Relaxed surfaces of NiSnO3 (Ibca)

Miller indices refer to the conventional cell with roughly a = 9.7 Å, b = 9.7 Å, c = 9.7 Å. A slab's termination, or an adsorbate's site, needn't be the most stable one. Unless it was free, the lattice is the bulk crystal's, which may come from another functional.

A (111) slab with OH added as an adsorbate (1 H, 24 Ni, 73 O and 24 Sn atoms, net moment 1 μB), relaxed in r2SCAN with the first 68 atoms held:
122
Lattice="13.6606 0 0 6.8003 11.8615 0 0 0 21.9052" pbc="T T F"
O 13.791 1.923 5.814
O 18.82 10.998 5.886
O 8.458 10.882 5.952
O 10.417 2.183 6.106
O 3.519 1.721 6.216
O 6.614 8.016 6.209
O 6.704 2.087 6.335
O 8.578 4.785 6.316
O 11.774 4.772 6.42
O 5.344 5.119 6.355
O 11.906 11.135 6.393
O 17.329 7.909 6.482
Sn 8.544 2.765 6.728
Ni 4.969 3.131 6.694
Sn 7.023 6.099 6.739
Ni 0.094 0.045 6.753
Sn 10.619 0.247 6.832
Sn 1.726 2.616 6.778
Ni 12.301 2.88 6.818
Ni 3.599 6.011 6.92
O 11.92 7.346 6.931
Ni 8.282 9.117 6.872
Ni 6.838 0.147 6.971
Ni 10.251 5.905 6.962
Sn 18.774 9.202 6.983
Sn 9.987 11.699 6.952
Sn 13.292 5.775 7.193
Ni 15.755 8.718 7.232
Sn 12.035 9.306 7.236
O 15.113 6.662 7.266
O 8.726 0.725 7.446
O 3.144 4.023 7.365
O 14.047 9.862 7.374
O 8.747 7.192 7.473
O 13.97 3.851 7.658
O 10.052 9.668 7.697
O 17.051 10.292 7.708
O 1.587 0.925 7.912
O 12.137 1.056 7.914
O 6.806 10.104 7.883
O 5.321 3.024 8.677
O 8.532 3.168 8.725
O 6.825 5.83 8.741
O 3.699 6.196 8.936
O 6.585 0.144 8.971
O 10.348 5.669 8.986
O 3.794 0.034 9.072
O 18.629 8.677 9.14
O 13.336 6.082 9.211
O 15.505 8.627 9.23
O 12.213 9.159 9.27
O 11.871 3.364 9.362
Sn 3.712 4.142 9.407
Ni 8.375 1.168 9.514
Sn 15.354 6.615 9.478
Sn 8.582 6.723 9.519
Sn 14.035 10.082 9.529
Ni 11.675 7.165 9.617
Ni 6.875 4.011 9.703
Ni 13.706 4.011 9.703
Ni 10.275 9.942 9.703
Ni 17.106 9.942 9.703
Ni 2.076 0.857 9.788
Sn 5.169 1.299 9.886
Sn 12.057 1.407 9.928
Ni 5.376 6.854 9.891
Sn 6.516 9.802 9.876
Sn 10.039 3.88 9.998
O 15.564 4.682 10.133
O 8.347 10.726 10.148
O 18.698 11.242 10.159
O 14.06 1.95 10.275
O 9.964 7.979 10.335
O 15.569 11.199 10.28
O 10.038 1.814 10.444
O 3.398 2.352 10.4
O 7.164 7.877 10.428
O 6.914 2.187 10.666
O 5.223 4.86 10.671
O 8.42 5.005 10.726
O 12.137 7.008 11.53
O 15.288 7.011 11.465
O 13.745 9.726 11.519
O 13.449 4.263 11.609
O 17.157 9.583 11.695
O 10.505 10.186 11.728
O 4.972 0.817 11.928
O 10.566 3.973 12.003
O 5.041 7.299 11.973
O 6.51 10.015 12.032
O 12.208 1.337 12.092
Sn 8.521 10.603 12.193
Ni 18.447 11.164 12.162
Ni 3.416 2.105 12.419
Sn 13.937 2.356 12.364
Ni 15.155 5.149 12.415
Ni 6.926 7.876 12.433
Sn 15.431 10.672 12.423
Ni 10.162 1.996 12.478
Sn 10.566 8.109 12.454
Ni 12.266 10.746 12.518
O 1.746 0.706 12.556
Sn 16.811 7.779 12.571
Sn 6.7 1.914 12.666
Ni 8.784 4.858 12.713
Sn 5.221 5.243 12.667
Sn 12.041 5.232 12.744
Ni 13.646 7.945 12.65
O 10.066 0.089 12.938
O 1.939 3.296 12.929
O 8.659 8.732 13
O 8.382 2.881 13.053
O 5.144 3.229 13.074
O 7.055 5.924 13.074
O 16.98 5.818 13.23
O 13.908 11.841 13.172
O 10.288 6.238 13.284
O 13.763 6.173 13.437
O 12.125 8.945 13.437
O 15.378 8.865 13.512
O 12.627 3.49 13.926
H 13.115 3.75 14.717

A (111) slab with OH added as an adsorbate (1 H, 24 Ni, 73 O and 24 Sn atoms, net moment 0.5 μB), relaxed in r2SCAN with the first 68 atoms held:
122
Lattice="13.6606 0 0 6.8003 11.8615 0 0 0 21.9052" pbc="T T F"
O 13.791 1.923 5.814
O 18.82 10.998 5.886
O 8.458 10.882 5.952
O 10.417 2.183 6.106
O 3.519 1.721 6.216
O 6.614 8.016 6.209
O 6.704 2.087 6.335
O 8.578 4.785 6.316
O 11.774 4.772 6.42
O 5.344 5.119 6.355
O 11.906 11.135 6.393
O 17.329 7.909 6.482
Sn 8.544 2.765 6.728
Ni 4.969 3.131 6.694
Sn 7.023 6.099 6.739
Ni 0.094 0.045 6.753
Sn 10.619 0.247 6.832
Sn 1.726 2.616 6.778
Ni 12.301 2.88 6.818
Ni 3.599 6.011 6.92
O 11.92 7.346 6.931
Ni 8.282 9.117 6.872
Ni 6.838 0.147 6.971
Ni 10.251 5.905 6.962
Sn 18.774 9.202 6.983
Sn 9.987 11.699 6.952
Sn 13.292 5.775 7.193
Ni 15.755 8.718 7.232
Sn 12.035 9.306 7.236
O 15.113 6.662 7.266
O 8.726 0.725 7.446
O 3.144 4.023 7.365
O 14.047 9.862 7.374
O 8.747 7.192 7.473
O 13.97 3.851 7.658
O 10.052 9.668 7.697
O 17.051 10.292 7.708
O 1.587 0.925 7.912
O 12.137 1.056 7.914
O 6.806 10.104 7.883
O 5.321 3.024 8.677
O 8.532 3.168 8.725
O 6.825 5.83 8.741
O 3.699 6.196 8.936
O 6.585 0.144 8.971
O 10.348 5.669 8.986
O 3.794 0.034 9.072
O 18.629 8.677 9.14
O 13.336 6.082 9.211
O 15.505 8.627 9.23
O 12.213 9.159 9.27
O 11.871 3.364 9.362
Sn 3.712 4.142 9.407
Ni 8.375 1.168 9.514
Sn 15.354 6.615 9.478
Sn 8.582 6.723 9.519
Sn 14.035 10.082 9.529
Ni 11.675 7.165 9.617
Ni 6.875 4.011 9.703
Ni 13.706 4.011 9.703
Ni 10.275 9.942 9.703
Ni 17.106 9.942 9.703
Ni 2.076 0.857 9.788
Sn 5.169 1.299 9.886
Sn 12.057 1.407 9.928
Ni 5.376 6.854 9.891
Sn 6.516 9.802 9.876
Sn 10.039 3.88 9.998
O 15.515 4.645 9.978
O 8.342 10.731 10.146
O 18.698 11.243 10.151
O 14.059 1.968 10.265
O 9.959 7.984 10.328
O 15.575 11.202 10.271
O 10.043 1.821 10.435
O 3.398 2.354 10.403
O 7.162 7.875 10.428
O 6.916 2.189 10.665
O 5.213 4.856 10.677
O 8.423 5.002 10.726
O 12.132 7.015 11.518
O 15.292 6.964 11.47
O 13.738 9.754 11.517
O 13.52 4.293 11.565
O 17.152 9.579 11.692
O 10.496 10.194 11.722
O 4.976 0.821 11.926
O 10.604 3.976 11.994
O 5.029 7.29 11.97
O 6.503 10.013 12.028
O 12.212 1.334 12.071
Sn 8.514 10.6 12.191
Ni 18.441 11.159 12.154
Ni 3.429 2.107 12.421
Sn 13.949 2.345 12.369
Ni 6.918 7.872 12.432
Sn 15.425 10.67 12.424
O 1.74 0.704 12.544
Ni 10.172 1.998 12.472
Ni 15.136 5.144 12.516
Sn 10.56 8.111 12.45
Ni 12.257 10.75 12.523
Sn 16.796 7.773 12.574
Ni 13.635 7.94 12.629
Sn 6.709 1.917 12.667
Ni 8.792 4.868 12.713
Sn 5.212 5.246 12.678
Sn 12.058 5.258 12.739
O 10.063 0.093 12.926
O 1.955 3.282 12.937
O 8.396 2.887 13.04
O 8.651 8.733 12.996
O 5.151 3.229 13.078
O 7.051 5.924 13.069
O 13.907 11.849 13.181
O 16.979 5.825 13.273
O 10.27 6.239 13.261
O 12.112 8.962 13.421
O 13.7 6.137 13.52
O 15.375 8.866 13.509
O 12.703 3.422 13.871
H 13.228 3.727 14.623

A (111) slab (24 Ni, 72 O and 24 Sn atoms), relaxed in r2SCAN with the first 68 atoms held:
120
Lattice="13.6606 0 0 6.8003 11.8615 0 0 0 21.9052" pbc="T T F"
O 13.791 1.923 5.814
O 18.82 10.998 5.886
O 8.458 10.882 5.952
O 10.417 2.183 6.106
O 3.519 1.721 6.216
O 6.614 8.016 6.209
O 6.704 2.087 6.335
O 8.578 4.785 6.316
O 11.774 4.772 6.42
O 5.344 5.119 6.355
O 11.906 11.135 6.393
O 17.329 7.909 6.482
Sn 8.544 2.765 6.728
Ni 4.969 3.131 6.694
Sn 7.023 6.099 6.739
Ni 0.094 0.045 6.753
Sn 10.619 0.247 6.832
Sn 1.726 2.616 6.778
Ni 12.301 2.88 6.818
Ni 3.599 6.011 6.92
O 11.92 7.346 6.931
Ni 8.282 9.117 6.872
Ni 6.838 0.147 6.971
Ni 10.251 5.905 6.962
Sn 18.774 9.202 6.983
Sn 9.987 11.699 6.952
Sn 13.292 5.775 7.193
Ni 15.755 8.718 7.232
Sn 12.035 9.306 7.236
O 15.113 6.662 7.266
O 8.726 0.725 7.446
O 3.144 4.023 7.365
O 14.047 9.862 7.374
O 8.747 7.192 7.473
O 13.97 3.851 7.658
O 10.052 9.668 7.697
O 17.051 10.292 7.708
O 1.587 0.925 7.912
O 12.137 1.056 7.914
O 6.806 10.104 7.883
O 5.321 3.024 8.677
O 8.532 3.168 8.725
O 6.825 5.83 8.741
O 3.699 6.196 8.936
O 6.585 0.144 8.971
O 10.348 5.669 8.986
O 3.794 0.034 9.072
O 18.629 8.677 9.14
O 13.336 6.082 9.211
O 15.505 8.627 9.23
O 12.213 9.159 9.27
O 11.871 3.364 9.362
Sn 3.712 4.142 9.407
Ni 8.375 1.168 9.514
Sn 15.354 6.615 9.478
Sn 8.582 6.723 9.519
Sn 14.035 10.082 9.529
Ni 11.675 7.165 9.617
Ni 6.875 4.011 9.703
Ni 13.706 4.011 9.703
Ni 10.275 9.942 9.703
Ni 17.106 9.942 9.703
Ni 2.076 0.857 9.788
Sn 5.169 1.299 9.886
Sn 12.057 1.407 9.928
Ni 5.376 6.854 9.891
Sn 6.516 9.802 9.876
Sn 10.039 3.88 9.998
O 15.54 4.659 10.044
O 8.338 10.726 10.135
O 14.076 1.94 10.194
O 18.706 11.257 10.175
O 9.957 7.988 10.333
O 15.582 11.206 10.266
O 3.404 2.354 10.421
O 7.165 7.878 10.434
O 10.052 1.826 10.469
O 6.926 2.192 10.664
O 5.219 4.853 10.68
O 8.43 4.998 10.728
O 15.274 6.966 11.491
O 12.164 7.097 11.493
O 13.745 9.78 11.522
O 13.441 4.17 11.748
O 17.161 9.592 11.697
O 10.5 10.215 11.708
O 5.005 0.83 11.933
O 10.607 3.999 12.04
O 5.026 7.297 11.959
O 6.504 10.021 12.031
O 12.299 1.36 12.139
Sn 14.12 2.246 12.212
Sn 8.516 10.578 12.17
Ni 18.457 11.165 12.173
Ni 3.5 2.117 12.444
Ni 6.913 7.874 12.435
Sn 15.438 10.682 12.422
O 1.831 0.676 12.476
Ni 10.152 2.012 12.485
Sn 10.564 8.184 12.453
Ni 12.27 10.767 12.534
Ni 15.111 5.142 12.587
Sn 12.024 5.405 12.627
Sn 16.793 7.775 12.572
Sn 6.728 1.923 12.666
Ni 8.782 4.891 12.711
Sn 5.208 5.256 12.677
Ni 13.657 7.976 12.652
O 10.083 0.112 12.923
O 1.977 3.25 12.984
O 8.645 8.749 13.013
O 8.407 2.903 13.05
O 5.173 3.237 13.089
O 7.048 5.935 13.07
O 7.137 0.005 13.196
O 10.233 6.301 13.189
O 16.995 5.839 13.298
O 15.392 8.885 13.52
O 12.093 9.001 13.454
O 13.622 6.098 13.591

A (111) slab with OH added as an adsorbate (1 H, 24 Ni, 73 O and 24 Sn atoms, net moment 1 μB), relaxed in HSE06+D4 with the first 68 atoms held:
122
Lattice="13.6606 0 0 6.8003 11.8615 0 0 0 21.9052" pbc="T T F"
O 13.791 1.923 5.814
O 18.82 10.998 5.886
O 8.458 10.882 5.952
O 10.417 2.183 6.106
O 3.519 1.721 6.216
O 6.614 8.016 6.209
O 6.704 2.087 6.335
O 8.578 4.785 6.316
O 11.774 4.772 6.42
O 5.344 5.119 6.355
O 11.906 11.135 6.393
O 17.329 7.909 6.482
Sn 8.544 2.765 6.728
Ni 4.969 3.131 6.694
Sn 7.023 6.099 6.739
Ni 0.094 0.045 6.753
Sn 10.619 0.247 6.832
Sn 1.726 2.616 6.778
Ni 12.301 2.88 6.818
Ni 3.599 6.011 6.92
O 11.92 7.346 6.931
Ni 8.282 9.117 6.872
Ni 6.838 0.147 6.971
Ni 10.251 5.905 6.962
Sn 18.774 9.202 6.983
Sn 9.987 11.699 6.952
Sn 13.292 5.775 7.193
Ni 15.755 8.718 7.232
Sn 12.035 9.306 7.236
O 15.113 6.662 7.266
O 8.726 0.725 7.446
O 3.144 4.023 7.365
O 14.047 9.862 7.374
O 8.747 7.192 7.473
O 13.97 3.851 7.658
O 10.052 9.668 7.697
O 17.051 10.292 7.708
O 1.587 0.925 7.912
O 12.137 1.056 7.914
O 6.806 10.104 7.883
O 5.321 3.024 8.677
O 8.532 3.168 8.725
O 6.825 5.83 8.741
O 3.699 6.196 8.936
O 6.585 0.144 8.971
O 10.348 5.669 8.986
O 3.794 0.034 9.072
O 18.629 8.677 9.14
O 13.336 6.082 9.211
O 15.505 8.627 9.23
O 12.213 9.159 9.27
O 11.871 3.364 9.362
Sn 3.712 4.142 9.407
Ni 8.375 1.168 9.514
Sn 15.354 6.615 9.478
Sn 8.582 6.723 9.519
Sn 14.035 10.082 9.529
Ni 11.675 7.165 9.617
Ni 6.875 4.011 9.703
Ni 13.706 4.011 9.703
Ni 10.275 9.942 9.703
Ni 17.106 9.942 9.703
Ni 2.076 0.857 9.788
Sn 5.169 1.299 9.886
Sn 12.057 1.407 9.928
Ni 5.376 6.854 9.891
Sn 6.516 9.802 9.876
Sn 10.039 3.88 9.998
O 15.569 4.683 10.113
O 8.334 10.714 10.138
O 14.059 1.941 10.232
O 18.726 11.258 10.164
O 9.947 7.976 10.349
O 15.56 11.186 10.285
O 10.068 1.816 10.438
O 3.409 2.358 10.392
O 7.187 7.896 10.417
O 6.885 2.2 10.667
O 5.197 4.838 10.685
O 8.419 5.016 10.699
O 15.298 7.004 11.452
O 13.752 9.723 11.504
O 12.134 6.994 11.551
O 13.437 4.228 11.69
O 17.158 9.583 11.691
O 10.491 10.186 11.717
O 4.986 0.82 11.911
O 10.541 3.988 11.963
O 5.028 7.303 11.978
O 6.519 10.015 12.019
O 12.264 1.37 12.111
Sn 8.519 10.577 12.157
Ni 18.461 11.162 12.17
Sn 14.023 2.299 12.254
Ni 3.453 2.101 12.415
Ni 15.192 5.119 12.397
Ni 6.922 7.873 12.426
Sn 10.551 8.122 12.444
Sn 15.441 10.68 12.394
O 1.763 0.669 12.475
Ni 10.158 2.015 12.481
Sn 16.807 7.781 12.537
Ni 12.26 10.745 12.496
Sn 6.704 1.916 12.646
Ni 8.752 4.872 12.693
Sn 5.207 5.238 12.66
Sn 11.973 5.244 12.741
Ni 13.64 7.972 12.656
O 10.068 0.091 12.916
O 1.938 3.242 12.94
O 8.366 2.876 13.033
O 8.66 8.753 12.998
O 5.167 3.229 13.073
O 7.017 5.917 13.068
O 13.925 11.854 13.124
O 16.998 5.831 13.223
O 10.232 6.275 13.222
O 13.736 6.268 13.41
O 12.098 8.953 13.415
O 15.39 8.877 13.475
O 12.261 3.821 14.141
H 12.617 4.144 14.969
